Relaxed surfaces of TlBiTe2 (R-3m)

Miller indices refer to the conventional cell with roughly a = 4.6 Å, c = 23.9 Å. A slab's termination, or an adsorbate's site, needn't be the most stable one. Unless it was free, the lattice is the bulk crystal's, which may come from another functional.

A (10-14) slab (7 Bi, 14 Te and 7 Tl atoms), relaxed in r2SCAN+rVV10 with the first 6 atoms held:
28
Lattice="4.4469 0 0 0 9.242 0 0 0 33.8629" pbc="T T F"
Te 0 4.649 13.825
Te 2.223 2.453 16.836
Tl 0 0 16.931
Bi 0 4.621 16.931
Te 2.223 6.789 17.027
Te 0 4.593 20.038
Te 0 5.219 7.049
Tl 2.223 2.784 7.146
Te 0 0.326 7.263
Bi 2.223 7.301 7.434
Bi 0 0.428 10.312
Tl 0 4.972 10.316
Te 2.223 7.42 10.391
Te 2.223 2.563 10.503
Te 0 0.272 13.539
Bi 2.223 2.454 13.697
Tl 2.223 7.078 13.734
Tl 2.223 2.164 20.129
Bi 2.223 6.788 20.165
Te 0 8.97 20.323
Te 2.223 6.679 23.36
Te 2.223 1.821 23.472
Tl 0 4.27 23.547
Bi 0 8.814 23.551
Bi 2.223 1.941 26.429
Te 0 8.916 26.599
Tl 2.223 6.458 26.717
Te 0 4.023 26.814
